Relaxed structures from a DFT study of an adatom of Au on the Se face on free-standing monolayer WSSe (Janus 2H)

They can include metastable forms and reference structures, such as a clean host or a free molecule. Learned potentials proposed many of the starting structures, and made any amorphous part.

A slab (AuS36Se36W36, net moment 1 μB), relaxed in HSE06:
109
Lattice="19.3317 0 0 -9.6658 16.7417 0 0 0 19" pbc="T T F"
Au 17.746 0.906 6.745
Se 0.002 1.861 9.02
Se 3.226 1.863 9.03
Se 6.446 1.861 9.032
Se 9.666 1.861 9.033
Se 12.887 1.863 9.032
Se 16.11 1.862 9.021
Se -1.611 4.654 9.023
Se 1.615 4.652 9.031
Se 4.835 4.651 9.034
Se 8.056 4.651 9.035
Se 11.276 4.652 9.035
Se 14.495 4.652 9.032
Se -3.223 7.441 9.031
Se 0.001 7.441 9.03
Se 3.223 7.441 9.033
Se 6.444 7.441 9.035
Se 9.665 7.441 9.035
Se 12.886 7.441 9.033
Se -4.833 10.23 9.032
Se -1.611 10.231 9.031
Se 1.611 10.231 9.032
Se 4.833 10.23 9.033
Se 8.054 10.229 9.034
Se 11.276 10.23 9.033
Se -6.443 13.02 9.03
Se -3.221 13.021 9.03
Se 0.001 13.021 9.031
Se 3.222 13.021 9.03
Se 6.445 13.018 9.031
Se 9.666 13.017 9.031
Se -8.05 15.809 9.022
Se -4.831 15.812 9.029
Se -1.61 15.812 9.031
Se 1.611 15.812 9.03
Se 4.831 15.81 9.023
Se 8.056 15.811 9.02
W 0 0.001 10.711
W 3.222 0.001 10.72
W 6.445 0 10.724
W 9.667 0 10.725
W 12.891 0.001 10.722
W 16.113 0.001 10.711
W -1.609 2.789 10.712
W 1.617 2.793 10.728
W 4.835 2.79 10.726
W 8.056 2.79 10.727
W 11.277 2.79 10.727
W 14.496 2.793 10.729
W -3.222 5.579 10.722
W 0 5.579 10.722
W 3.223 5.581 10.727
W 6.445 5.581 10.728
W 9.666 5.581 10.729
W 12.887 5.582 10.728
W -4.833 8.371 10.726
W -1.611 8.37 10.724
W 1.611 8.371 10.725
W 4.832 8.371 10.727
W 8.054 8.371 10.729
W 11.277 8.371 10.728
W -6.444 11.161 10.725
W -3.222 11.161 10.724
W 0 11.161 10.725
W 3.222 11.161 10.725
W 6.443 11.16 10.727
W 9.666 11.16 10.727
W 8.056 13.946 10.728
W -8.055 13.952 10.721
W -4.832 13.951 10.723
W -1.61 13.951 10.724
W 1.612 13.952 10.724
W 4.835 13.952 10.722
S -0.001 1.858 12.242
S 16.114 1.858 12.242
S -1.61 4.646 12.245
S -3.221 7.438 12.25
S -0.001 7.438 12.249
S -6.444 13.023 12.249
S -3.222 13.022 12.25
S 3.224 13.024 12.25
S -8.057 15.814 12.244
S -4.834 15.812 12.248
S 1.614 15.812 12.249
S 4.839 15.814 12.244
S 8.056 15.815 12.242
S 3.224 1.859 12.251
S 6.445 1.859 12.252
S 9.666 1.859 12.253
S 12.888 1.859 12.252
S 4.833 4.65 12.253
S 8.055 4.65 12.255
S 1.611 4.651 12.252
S 11.277 4.65 12.254
S 14.5 4.651 12.253
S 3.221 7.441 12.253
S 6.443 7.441 12.255
S 9.666 7.441 12.255
S 12.888 7.442 12.254
S -4.832 10.231 12.251
S -1.611 10.23 12.25
S 1.61 10.231 12.251
S 4.831 10.232 12.253
S 8.054 10.231 12.254
S 11.278 10.232 12.253
S 0.001 13.022 12.25
S 6.443 13.022 12.252
S 9.668 13.021 12.252
S -1.61 15.811 12.251

A slab (AuS36Se36W36, charge -1), relaxed in r2SCAN+rVV10:
109
Lattice="19.4011 0 0 -9.7005 16.8018 0 0 0 19" pbc="T T F"
Au 17.795 0.927 6.744
Se 0.003 1.868 8.966
Se 3.229 1.875 9.022
Se 6.466 1.87 9.024
Se 9.702 1.87 9.023
Se 12.94 1.874 9.02
Se 16.165 1.869 8.967
Se -1.616 4.67 8.994
Se 1.621 4.659 9.021
Se 4.851 4.667 9.029
Se 8.084 4.669 9.029
Se 11.318 4.668 9.029
Se 14.547 4.659 9.022
Se -3.235 7.465 9.016
Se 0.002 7.465 9.015
Se 3.236 7.465 9.024
Se 6.469 7.467 9.029
Se 9.7 7.467 9.03
Se 12.933 7.465 9.024
Se -4.852 10.266 9.018
Se -1.616 10.267 9.014
Se 1.619 10.266 9.018
Se 4.854 10.268 9.024
Se 8.084 10.268 9.03
Se 11.314 10.268 9.024
Se -6.47 13.068 9.016
Se -3.233 13.068 9.014
Se 0.001 13.068 9.014
Se 3.237 13.068 9.015
Se 6.477 13.069 9.022
Se 9.692 13.069 9.022
Se -8.08 15.867 8.994
Se -4.851 15.871 9.016
Se -1.616 15.871 9.018
Se 1.619 15.871 9.015
Se 4.848 15.867 8.994
Se 8.085 15.865 8.965
W 3.23 0.003 10.709
W 6.467 -0.001 10.717
W 9.702 -0.001 10.716
W 12.939 0.003 10.709
W 16.181 0.006 10.674
W 19.389 0.007 10.674
W 1.615 2.799 10.733
W 4.851 2.799 10.724
W 8.084 2.799 10.723
W 11.319 2.798 10.723
W 14.554 2.799 10.733
W 17.786 2.786 10.674
W 0.001 5.596 10.709
W 3.232 5.601 10.724
W 6.467 5.601 10.727
W 9.702 5.601 10.727
W 12.936 5.601 10.724
W 16.168 5.595 10.709
W -4.849 8.4 10.717
W -1.616 8.4 10.711
W 1.616 8.4 10.716
W 4.849 8.402 10.723
W 8.084 8.402 10.727
W 11.319 8.402 10.724
W -6.466 11.202 10.717
W -3.232 11.201 10.712
W 0 11.201 10.712
W 3.233 11.203 10.717
W 6.466 11.203 10.724
W 9.702 11.202 10.724
W -4.85 14.001 10.711
W -1.616 14.001 10.712
W 1.618 14.002 10.711
W 4.855 14.004 10.709
W 8.084 14.005 10.734
W 11.313 14.004 10.709
S -0.015 1.858 12.229
S 16.184 1.857 12.228
S -1.616 4.648 12.224
S -3.229 7.462 12.24
S -0.004 7.463 12.24
S -4.847 10.269 12.244
S -1.616 10.267 12.241
S 1.614 10.269 12.244
S -6.468 13.074 12.241
S -3.233 13.068 12.241
S 0.001 13.068 12.241
S 3.236 13.074 12.241
S -8.099 15.878 12.224
S -4.856 15.867 12.24
S -1.616 15.865 12.244
S 1.624 15.867 12.24
S 4.867 15.878 12.224
S 8.084 15.887 12.229
S 3.232 1.86 12.251
S 6.467 1.862 12.251
S 9.702 1.862 12.251
S 12.937 1.86 12.25
S 1.611 4.669 12.251
S 4.848 4.666 12.254
S 8.084 4.665 12.255
S 11.321 4.666 12.254
S 14.558 4.669 12.251
S 3.229 7.47 12.251
S 6.465 7.469 12.255
S 9.703 7.469 12.256
S 12.939 7.47 12.251
S 4.846 10.271 12.251
S 8.084 10.271 12.255
S 11.322 10.271 12.252
S 6.462 13.073 12.251
S 9.706 13.073 12.251

A slab (AuS36Se36W36, charge -1), relaxed in r2SCAN+rVV10:
109
Lattice="19.4011 0 0 -9.7005 16.8018 0 0 0 19" pbc="T T F"
Au 9.702 16.794 6.718
Se 0.001 1.86 9.007
Se 3.233 1.866 9.047
Se 16.17 1.866 9.048
Se 9.7 13.071 9.048
Se -8.09 15.872 9.007
Se 8.092 15.873 9.005
Se 6.465 1.867 9.054
Se 9.702 1.867 9.054
Se 12.938 1.868 9.054
Se -1.614 4.663 9.052
Se 1.615 4.662 9.051
Se 4.85 4.664 9.054
Se 8.084 4.667 9.055
Se 11.319 4.668 9.055
Se 14.553 4.665 9.055
Se -3.232 7.466 9.055
Se 0 7.465 9.055
Se 3.233 7.466 9.054
Se 6.467 7.468 9.055
Se 9.701 7.469 9.056
Se 12.934 7.469 9.055
Se -4.851 10.27 9.055
Se -1.617 10.268 9.054
Se 1.617 10.267 9.055
Se 4.851 10.27 9.055
Se 8.085 10.271 9.055
Se 11.315 10.271 9.055
Se -6.47 13.073 9.052
Se -3.235 13.07 9.054
Se 0.001 13.068 9.054
Se 3.236 13.069 9.054
Se 6.47 13.073 9.052
Se -4.855 15.869 9.051
Se -1.618 15.869 9.054
Se 1.62 15.869 9.054
Se 4.856 15.869 9.051
W 0 -0.001 10.719
W -1.608 2.794 10.749
W 1.609 2.793 10.748
W -8.085 14.012 10.749
W 8.085 14.014 10.749
W -6.477 16.798 10.748
W 6.478 16.797 10.748
W 6.466 0 10.751
W 9.702 -0.001 10.751
W 12.937 0.001 10.751
W 4.852 2.8 10.753
W 8.084 2.799 10.752
W 11.319 2.8 10.752
W 14.552 2.8 10.754
W -3.232 5.599 10.751
W 0.001 5.598 10.751
W 3.233 5.599 10.751
W 6.467 5.601 10.752
W 9.701 5.601 10.752
W 12.936 5.601 10.752
W -4.849 8.402 10.752
W -1.616 8.401 10.752
W 1.617 8.4 10.752
W 4.849 8.401 10.752
W 8.083 8.403 10.752
W 11.318 8.403 10.752
W -6.468 11.204 10.751
W -3.233 11.202 10.752
W 0 11.201 10.752
W 3.233 11.202 10.752
W 6.468 11.203 10.752
W 9.7 11.202 10.754
W -4.852 14.003 10.75
W -1.617 14.001 10.751
W 1.618 14.001 10.751
W 4.852 14.003 10.751
S 0.001 1.853 12.274
S 3.229 1.864 12.275
S 6.467 1.866 12.281
S 9.702 1.866 12.281
S 12.936 1.866 12.282
S 16.174 1.863 12.275
S -1.615 4.661 12.279
S 1.616 4.66 12.278
S 4.85 4.666 12.281
S 8.084 4.667 12.281
S 11.319 4.667 12.281
S 14.553 4.667 12.282
S -3.232 7.467 12.281
S 0 7.466 12.281
S 3.233 7.466 12.281
S 6.466 7.468 12.281
S 9.701 7.469 12.281
S 12.936 7.469 12.282
S -4.85 10.27 12.281
S -1.616 10.268 12.281
S 1.617 10.268 12.281
S 4.85 10.269 12.281
S 8.083 10.27 12.282
S 11.317 10.271 12.282
S -6.471 13.074 12.279
S -3.234 13.069 12.28
S 0 13.068 12.281
S 3.235 13.069 12.281
S 6.472 13.073 12.279
S 9.7 13.075 12.275
S -8.095 15.876 12.274
S -4.856 15.871 12.277
S -1.617 15.868 12.28
S 1.619 15.868 12.28
S 4.858 15.87 12.278
S 8.095 15.876 12.275

A slab (AuS36Se36W36, charge -1, net moment 2 μB), relaxed in r2SCAN+rVV10:
109
Lattice="19.4011 0 0 -9.7005 16.8018 0 0 0 19" pbc="T T F"
Au -8.003 15.975 6.677
Se -0.002 1.869 9.091
Se 3.235 1.869 9.09
Se 6.467 1.867 9.095
Se 9.7 1.867 9.093
Se 12.933 1.867 9.093
Se 16.167 1.867 9.094
Se -1.618 4.667 9.094
Se 1.616 4.666 9.093
Se 4.85 4.668 9.094
Se 8.084 4.666 9.093
Se 11.317 4.667 9.094
Se 14.55 4.667 9.093
Se -3.234 7.467 9.093
Se 0 7.467 9.092
Se 3.233 7.467 9.092
Se 6.467 7.467 9.093
Se 9.7 7.466 9.093
Se 12.934 7.467 9.093
Se -4.85 10.266 9.094
Se -1.617 10.267 9.092
Se 1.617 10.267 9.093
Se 4.85 10.267 9.092
Se 8.083 10.266 9.094
Se 11.317 10.266 9.094
Se -6.466 13.064 9.092
Se -3.235 13.068 9.094
Se 0 13.067 9.092
Se 3.233 13.067 9.092
Se 6.468 13.068 9.094
Se 9.699 13.064 9.092
Se -8.083 15.869 9.149
Se -4.848 15.869 9.091
Se -1.616 15.868 9.094
Se 1.616 15.868 9.093
Se 4.849 15.868 9.094
Se 8.08 15.868 9.092
W 3.252 0.01 10.795
W 6.467 -0.002 10.791
W 9.701 0.001 10.79
W 12.932 0 10.788
W 16.166 -0.001 10.791
W 19.383 0.011 10.798
W -1.617 2.801 10.789
W 1.617 2.798 10.79
W 4.849 2.801 10.791
W 8.085 2.8 10.789
W 11.316 2.799 10.79
W 14.55 2.8 10.79
W -3.235 5.601 10.79
W 0 5.601 10.789
W 3.232 5.601 10.788
W 6.468 5.601 10.79
W 9.699 5.6 10.79
W 12.934 5.6 10.788
W -4.85 8.398 10.79
W -1.617 8.401 10.787
W 1.616 8.4 10.789
W 4.85 8.4 10.789
W 8.083 8.398 10.788
W 11.317 8.4 10.79
W -6.466 11.199 10.789
W -3.233 11.2 10.789
W -0.001 11.201 10.789
W 3.234 11.201 10.787
W 6.465 11.201 10.789
W 9.7 11.2 10.791
W -4.852 14.003 10.79
W -1.616 14 10.788
W 1.616 14.001 10.789
W 4.849 14 10.789
W 8.085 14.002 10.789
W 11.318 13.979 10.798
S -0.003 1.874 12.322
S 3.235 1.871 12.323
S 6.468 1.867 12.316
S 9.7 1.867 12.317
S 12.933 1.866 12.316
S 16.167 1.868 12.316
S -1.618 4.668 12.316
S 1.617 4.667 12.315
S 4.849 4.669 12.316
S 8.084 4.666 12.317
S 11.318 4.667 12.316
S 14.55 4.667 12.316
S -3.232 7.468 12.316
S -0.001 7.468 12.316
S 3.233 7.467 12.316
S 6.467 7.467 12.316
S 9.699 7.467 12.316
S 12.934 7.466 12.317
S -4.85 10.266 12.316
S -1.616 10.266 12.316
S 1.617 10.268 12.315
S 4.849 10.267 12.316
S 8.082 10.265 12.316
S 11.318 10.266 12.316
S -6.463 13.061 12.322
S -3.233 13.068 12.315
S -0.001 13.068 12.316
S 3.233 13.066 12.316
S 6.467 13.068 12.315
S 9.695 13.062 12.322
S -8.083 15.868 12.311
S -4.845 15.867 12.323
S -1.615 15.866 12.316
S 1.617 15.868 12.316
S 4.847 15.868 12.316
S 8.077 15.867 12.322

A slab (AuS36Se36W36, charge -1), relaxed in HSE06:
109
Lattice="19.3317 0 0 -9.6658 16.7417 0 0 0 19" pbc="T T F"
Au 17.729 0.928 6.689
Se 0 1.86 9.025
Se 16.109 1.861 9.026
Se 8.055 15.811 9.025
Se 3.217 1.868 9.085
Se 6.443 1.862 9.088
Se 9.667 1.862 9.088
Se 12.893 1.867 9.084
Se 1.615 4.642 9.085
Se 14.495 4.642 9.084
Se -1.611 4.657 9.059
Se 4.833 4.65 9.093
Se 8.055 4.652 9.093
Se 11.277 4.651 9.093
Se -3.223 7.439 9.081
Se 0.002 7.439 9.081
Se 3.224 7.438 9.088
Se 6.445 7.44 9.093
Se 9.665 7.44 9.093
Se 12.887 7.438 9.088
Se -4.834 10.23 9.084
Se -1.611 10.231 9.081
Se 1.613 10.23 9.085
Se 4.836 10.231 9.088
Se 8.055 10.231 9.093
Se 11.274 10.231 9.088
Se -6.446 13.021 9.081
Se -3.222 13.022 9.081
Se 0 13.021 9.081
Se 3.225 13.021 9.081
Se 6.453 13.022 9.084
Se 9.657 13.022 9.085
Se -8.049 15.809 9.059
Se -4.834 15.814 9.081
Se -1.611 15.814 9.085
Se 1.612 15.814 9.081
Se 4.828 15.808 9.059
W 16.122 0.007 10.73
W 19.32 0.007 10.73
W 17.721 2.776 10.731
W 3.218 0.003 10.769
W 6.443 -0.001 10.778
W 9.667 -0.001 10.778
W 12.892 0.003 10.769
W 1.606 2.787 10.79
W 4.832 2.789 10.783
W 8.055 2.789 10.783
W 11.278 2.789 10.783
W 14.504 2.787 10.789
W 0.001 5.576 10.769
W 3.221 5.58 10.783
W 6.444 5.58 10.786
W 9.666 5.58 10.786
W 12.89 5.58 10.783
W 16.109 5.576 10.769
W -4.831 8.37 10.778
W -1.611 8.37 10.773
W 1.61 8.37 10.778
W 4.832 8.372 10.783
W 8.055 8.371 10.786
W 11.278 8.372 10.783
W -6.443 11.162 10.778
W -3.221 11.161 10.775
W 0 11.161 10.775
W 3.222 11.163 10.778
W 6.443 11.163 10.783
W 9.667 11.163 10.783
W -4.834 13.952 10.773
W -1.611 13.951 10.775
W 1.612 13.952 10.773
W 4.838 13.953 10.769
W 8.055 13.958 10.789
W 11.272 13.953 10.769
S -0.018 1.85 12.282
S 16.128 1.849 12.281
S 3.218 1.855 12.305
S 6.443 1.856 12.308
S 9.667 1.856 12.307
S 12.892 1.855 12.305
S -1.611 4.63 12.279
S 1.604 4.65 12.305
S 4.831 4.649 12.31
S 8.055 4.648 12.311
S 11.28 4.649 12.309
S 14.506 4.65 12.305
S -3.218 7.435 12.298
S -0.003 7.435 12.298
S 3.218 7.442 12.308
S 6.442 7.442 12.311
S 9.668 7.442 12.311
S 12.892 7.442 12.307
S -4.831 10.232 12.303
S -1.611 10.23 12.3
S 1.609 10.232 12.303
S 4.831 10.234 12.308
S 8.055 10.234 12.309
S 11.28 10.234 12.308
S -6.447 13.027 12.298
S -3.223 13.022 12.3
S 0.001 13.022 12.3
S 3.226 13.027 12.298
S 6.441 13.028 12.305
S 9.669 13.028 12.305
S -8.073 15.822 12.28
S -4.84 15.812 12.298
S -1.611 15.809 12.303
S 1.618 15.812 12.298
S 4.851 15.822 12.279
S 8.055 15.833 12.282

A slab (AuS36Se36W36, charge -1), relaxed in HSE06:
109
Lattice="19.3317 0 0 -9.6658 16.7417 0 0 0 19" pbc="T T F"
Au 9.662 16.737 6.654
Se 0 1.852 9.071
Se 3.223 1.861 9.114
Se 6.442 1.861 9.125
Se 9.666 1.86 9.127
Se 12.89 1.861 9.125
Se 16.109 1.86 9.114
Se -1.609 4.647 9.12
Se 1.609 4.647 9.12
Se 4.833 4.648 9.125
Se 14.499 4.648 9.125
Se 8.055 4.65 9.128
Se 11.277 4.65 9.128
Se -3.221 7.439 9.126
Se 0 7.439 9.125
Se 3.221 7.439 9.126
Se 6.444 7.441 9.127
Se 9.666 7.441 9.128
Se 12.888 7.441 9.127
Se -4.834 10.232 9.126
Se -1.611 10.231 9.127
Se 1.611 10.231 9.127
Se 4.834 10.232 9.126
Se 8.057 10.233 9.125
Se 11.275 10.233 9.125
Se -6.446 13.025 9.12
Se -3.223 13.022 9.125
Se 0 13.022 9.127
Se 3.223 13.022 9.125
Se 6.446 13.025 9.12
Se 9.666 13.021 9.114
Se -8.062 15.816 9.071
Se -4.837 15.812 9.121
Se -1.612 15.812 9.126
Se 1.613 15.812 9.126
Se 4.837 15.811 9.121
Se 8.062 15.816 9.07
W 0 0 10.776
W 6.442 0 10.817
W 9.666 -0.001 10.819
W 12.89 0 10.817
W -1.602 2.782 10.809
W 1.603 2.782 10.81
W 4.833 2.79 10.819
W 8.054 2.789 10.82
W 11.278 2.789 10.82
W 14.499 2.79 10.819
W -3.221 5.578 10.817
W 0 5.578 10.815
W 3.221 5.578 10.817
W 6.443 5.58 10.82
W 9.666 5.581 10.821
W 12.889 5.58 10.82
W -4.832 8.371 10.819
W -1.61 8.37 10.819
W 1.61 8.37 10.819
W 4.832 8.371 10.819
W 8.054 8.372 10.82
W 11.278 8.372 10.82
W -6.445 11.163 10.817
W -3.222 11.162 10.819
W 0 11.161 10.82
W 3.222 11.162 10.819
W 6.445 11.163 10.817
W 9.666 11.161 10.818
W -8.058 13.963 10.809
W -4.835 13.953 10.815
W -1.612 13.951 10.819
W 1.612 13.951 10.819
W 4.835 13.953 10.815
W 8.058 13.963 10.809
W -6.455 16.738 10.81
W 6.455 16.738 10.81
S 0 1.845 12.33
S 3.214 1.856 12.334
S 6.441 1.859 12.345
S 9.666 1.859 12.346
S 12.891 1.859 12.345
S 16.118 1.856 12.333
S -1.609 4.641 12.338
S 1.609 4.641 12.338
S 4.83 4.649 12.345
S 8.054 4.65 12.346
S 11.278 4.65 12.346
S 14.502 4.649 12.345
S -3.221 7.439 12.344
S 0 7.437 12.344
S 3.221 7.439 12.344
S 6.443 7.442 12.345
S 9.666 7.442 12.346
S 12.889 7.442 12.345
S -4.834 10.233 12.344
S -1.611 10.231 12.345
S 1.611 10.231 12.345
S 4.834 10.233 12.344
S 8.055 10.234 12.344
S 11.277 10.234 12.344
S -6.451 13.028 12.338
S -3.225 13.023 12.344
S 0 13.022 12.345
S 3.225 13.023 12.344
S 6.451 13.028 12.338
S 9.666 13.03 12.333
S -8.069 15.819 12.331
S -4.842 15.814 12.338
S -1.613 15.812 12.344
S 1.614 15.812 12.344
S 4.843 15.815 12.338
S 8.068 15.819 12.331

A slab (AuS36Se36W36, charge +1), relaxed in HSE06:
109
Lattice="19.3317 0 0 -9.6658 16.7417 0 0 0 19" pbc="T T F"
Au 9.636 14.9 6.892
Se -0.006 1.874 8.877
Se 3.224 1.876 8.881
Se 6.443 1.866 8.884
Se 9.66 1.865 8.885
Se 12.876 1.867 8.884
Se 16.096 1.877 8.88
Se -1.618 4.659 8.883
Se 1.606 4.659 8.883
Se 4.83 4.658 8.884
Se 8.05 4.653 8.885
Se 11.27 4.653 8.885
Se 14.49 4.658 8.884
Se -3.227 7.445 8.885
Se -0.006 7.446 8.885
Se 3.215 7.445 8.885
Se 6.436 7.44 8.884
Se 9.66 7.438 8.884
Se 12.884 7.44 8.884
Se -4.834 10.231 8.884
Se -1.615 10.233 8.885
Se 1.604 10.233 8.885
Se 4.823 10.231 8.883
Se 8.042 10.221 8.881
Se 11.278 10.221 8.881
Se -6.441 13.02 8.878
Se -3.222 13.023 8.884
Se -0.006 13.023 8.885
Se 3.211 13.023 8.883
Se 6.429 13.019 8.877
Se 9.66 13.025 8.891
Se -8.06 15.815 8.892
Se -4.823 15.815 8.881
Se -1.612 15.815 8.884
Se 1.6 15.815 8.884
Se 4.811 15.815 8.88
Se 8.048 15.816 8.892
W -0.005 0.009 10.571
W 3.234 0.013 10.573
W 6.443 0.005 10.578
W 9.66 0.005 10.58
W 12.877 0.005 10.577
W 16.084 0.014 10.572
W 1.604 2.793 10.573
W 4.831 2.797 10.578
W 8.05 2.795 10.58
W 11.269 2.795 10.58
W 14.489 2.797 10.577
W 17.716 2.792 10.573
W -0.006 5.585 10.579
W 3.218 5.584 10.579
W 6.439 5.583 10.58
W 9.66 5.582 10.58
W 12.88 5.583 10.58
W 16.102 5.584 10.579
W -1.617 8.374 10.58
W 1.605 8.374 10.58
W 4.828 8.372 10.579
W 8.048 8.37 10.578
W 11.272 8.369 10.578
W 14.492 8.373 10.579
W 9.66 11.144 10.573
W -3.227 11.164 10.579
W -0.006 11.164 10.58
W 3.215 11.164 10.579
W 6.438 11.166 10.573
W 12.882 11.166 10.573
W -8.057 13.952 10.573
W -4.84 13.955 10.574
W -1.616 13.956 10.579
W 1.604 13.956 10.579
W 4.828 13.954 10.573
W 8.045 13.952 10.572
S -0.006 1.864 12.101
S 3.221 1.864 12.103
S 6.44 1.865 12.106
S 9.66 1.864 12.108
S 12.88 1.865 12.106
S 16.098 1.864 12.103
S -1.617 4.651 12.103
S 1.606 4.651 12.103
S 4.828 4.654 12.106
S 8.049 4.654 12.108
S 11.27 4.654 12.108
S 14.492 4.655 12.106
S -3.229 7.444 12.106
S -0.006 7.443 12.107
S 3.217 7.444 12.106
S 6.438 7.443 12.106
S 9.66 7.442 12.106
S 12.882 7.443 12.106
S -4.841 10.235 12.103
S -1.617 10.234 12.107
S 1.606 10.234 12.107
S 4.829 10.235 12.103
S 8.051 10.23 12.103
S 11.269 10.23 12.103
S -6.449 13.024 12.101
S -3.23 13.026 12.103
S -0.006 13.025 12.106
S 3.218 13.026 12.103
S 6.437 13.024 12.101
S 9.66 13.016 12.094
S -8.054 15.819 12.094
S -4.836 15.819 12.103
S -1.616 15.816 12.107
S 1.604 15.816 12.106
S 4.824 15.819 12.103
S 8.041 15.819 12.092

A slab (AuS36Se36W36, net moment 1 μB), relaxed in HSE06:
109
Lattice="19.3317 0 0 -9.6658 16.7417 0 0 0 19" pbc="T T F"
Au 17.729 0.93 6.74
Se 0.001 1.861 9.028
Se 3.225 1.862 9.038
Se 6.445 1.861 9.039
Se 9.665 1.861 9.039
Se 12.885 1.862 9.038
Se 16.109 1.861 9.028
Se -1.611 4.654 9.03
Se 1.614 4.652 9.038
Se 4.835 4.651 9.04
Se 8.055 4.651 9.041
Se 11.276 4.651 9.04
Se 14.496 4.652 9.038
Se -3.222 7.442 9.037
Se 0.001 7.442 9.037
Se 3.223 7.441 9.039
Se 6.445 7.441 9.041
Se 9.666 7.441 9.041
Se 12.887 7.441 9.039
Se -4.833 10.231 9.038
Se -1.611 10.231 9.037
Se 1.612 10.231 9.038
Se 4.834 10.23 9.039
Se 8.055 10.23 9.04
Se 11.277 10.23 9.039
Se -6.443 13.02 9.037
Se -3.221 13.021 9.037
Se 0 13.021 9.037
Se 3.222 13.02 9.037
Se 6.445 13.018 9.038
Se 9.666 13.018 9.038
Se -8.051 15.81 9.03
Se -4.832 15.812 9.037
Se -1.611 15.812 9.038
Se 1.61 15.812 9.037
Se 4.83 15.81 9.03
Se 8.055 15.811 9.028
W -0.001 0.001 10.719
W 3.221 0.001 10.728
W 6.444 0 10.732
W 9.666 0 10.732
W 12.889 0.001 10.728
W 16.111 0.001 10.719
W -1.611 2.789 10.719
W 1.616 2.793 10.735
W 4.834 2.79 10.733
W 8.055 2.79 10.733
W 11.276 2.79 10.733
W 14.495 2.793 10.735
W -3.221 5.579 10.728
W 0 5.579 10.728
W 3.223 5.582 10.733
W 6.445 5.581 10.734
W 9.666 5.581 10.734
W 12.888 5.582 10.733
W -4.833 8.371 10.731
W -1.611 8.371 10.73
W 1.612 8.371 10.731
W 4.833 8.371 10.733
W 8.055 8.371 10.734
W 11.277 8.371 10.733
W -6.444 11.161 10.732
W -3.222 11.161 10.731
W 0 11.161 10.731
W 3.222 11.161 10.732
W 6.444 11.16 10.733
W 9.667 11.16 10.733
W 8.055 13.946 10.735
W -8.056 13.952 10.728
W -4.833 13.952 10.73
W -1.611 13.952 10.731
W 1.611 13.952 10.73
W 4.834 13.952 10.728
S -0.002 1.859 12.25
S 3.223 1.859 12.259
S 6.445 1.859 12.259
S 9.666 1.859 12.259
S 12.887 1.859 12.259
S 16.112 1.859 12.25
S -1.611 4.646 12.252
S 1.611 4.652 12.259
S 4.833 4.651 12.26
S 8.055 4.65 12.26
S 11.277 4.651 12.26
S 14.5 4.652 12.259
S -3.221 7.439 12.256
S 0 7.439 12.256
S 3.222 7.442 12.259
S 6.444 7.441 12.26
S 9.667 7.441 12.26
S 12.889 7.442 12.259
S -4.832 10.231 12.257
S -1.611 10.231 12.257
S 1.611 10.231 12.257
S 4.832 10.231 12.259
S 8.055 10.231 12.26
S 11.278 10.231 12.259
S -6.445 13.023 12.256
S -3.222 13.022 12.257
S 0.001 13.022 12.257
S 3.223 13.023 12.256
S 6.443 13.021 12.259
S 9.667 13.021 12.259
S -8.058 15.814 12.252
S -4.834 15.812 12.256
S -1.611 15.811 12.258
S 1.613 15.812 12.256
S 4.837 15.814 12.252
S 8.055 15.814 12.25

A slab (AuS36Se36W36, charge -1), relaxed in HSE06:
109
Lattice="19.3317 0 0 -9.6658 16.7417 0 0 0 19" pbc="T T F"
Au 9.648 14.892 6.689
Se 9.66 13.024 9.026
Se -8.06 15.815 9.026
Se 8.048 15.815 9.027
Se -0.006 1.869 9.058
Se 3.22 1.856 9.084
Se 6.438 1.864 9.093
Se 9.66 1.865 9.093
Se 12.882 1.864 9.093
Se 16.1 1.855 9.085
Se -1.619 4.652 9.081
Se 1.607 4.652 9.081
Se 4.828 4.652 9.088
Se 8.05 4.653 9.093
Se 11.27 4.653 9.093
Se 14.491 4.651 9.089
Se -3.23 7.443 9.085
Se -0.006 7.444 9.081
Se 3.218 7.443 9.084
Se 6.44 7.444 9.088
Se 9.66 7.444 9.093
Se 12.879 7.444 9.089
Se -4.841 10.234 9.082
Se -1.617 10.235 9.081
Se 1.605 10.235 9.081
Se 4.829 10.234 9.081
Se 8.057 10.234 9.084
Se 11.262 10.235 9.085
Se -6.444 13.021 9.059
Se -3.228 13.027 9.081
Se -0.006 13.027 9.085
Se 3.217 13.027 9.081
Se 6.433 13.022 9.058
Se -4.844 15.822 9.085
Se -1.618 15.817 9.089
Se 1.606 15.817 9.089
Se 4.832 15.823 9.085
W 8.062 13.962 10.731
W 11.259 13.962 10.731
W 9.66 16.731 10.731
W 3.211 0.001 10.789
W 6.437 0.002 10.783
W 9.66 0.002 10.784
W 12.882 0.002 10.783
W 16.109 0.001 10.79
W 1.606 2.789 10.769
W 4.825 2.794 10.783
W 8.049 2.794 10.786
W 11.271 2.794 10.787
W 14.494 2.794 10.783
W 17.714 2.789 10.769
W -0.006 5.583 10.773
W 3.215 5.584 10.777
W 6.437 5.585 10.783
W 9.66 5.584 10.786
W 12.883 5.585 10.784
W 16.105 5.583 10.778
W -1.617 8.375 10.775
W 1.605 8.374 10.774
W 4.827 8.376 10.777
W 8.048 8.375 10.783
W 11.271 8.375 10.783
W 14.493 8.375 10.778
W -3.229 11.165 10.773
W -0.006 11.164 10.775
W 3.217 11.165 10.772
W 6.442 11.166 10.769
W 9.659 11.17 10.789
W 12.877 11.166 10.769
W -4.843 13.958 10.769
W -1.618 13.954 10.778
W 1.606 13.954 10.778
W 4.831 13.958 10.769
S -0.006 1.843 12.279
S 3.209 1.864 12.305
S 6.435 1.862 12.31
S 9.66 1.861 12.311
S 12.884 1.862 12.31
S 16.111 1.863 12.305
S -1.613 4.648 12.298
S 1.601 4.648 12.298
S 4.823 4.655 12.307
S 8.047 4.655 12.311
S 11.273 4.655 12.311
S 14.497 4.655 12.308
S -3.226 7.445 12.303
S -0.006 7.443 12.3
S 3.214 7.445 12.302
S 6.435 7.447 12.307
S 9.66 7.447 12.31
S 12.884 7.447 12.308
S -4.842 10.24 12.298
S -1.618 10.235 12.3
S 1.606 10.235 12.3
S 4.83 10.241 12.298
S 8.045 10.24 12.305
S 11.273 10.241 12.305
S -6.468 13.035 12.28
S -3.235 13.025 12.298
S -0.006 13.023 12.303
S 3.223 13.025 12.298
S 6.456 13.035 12.279
S 9.66 13.045 12.282
S -8.078 15.805 12.282
S -4.843 15.81 12.305
S -1.618 15.811 12.308
S 1.606 15.811 12.308
S 4.83 15.809 12.305
S 8.067 15.805 12.282
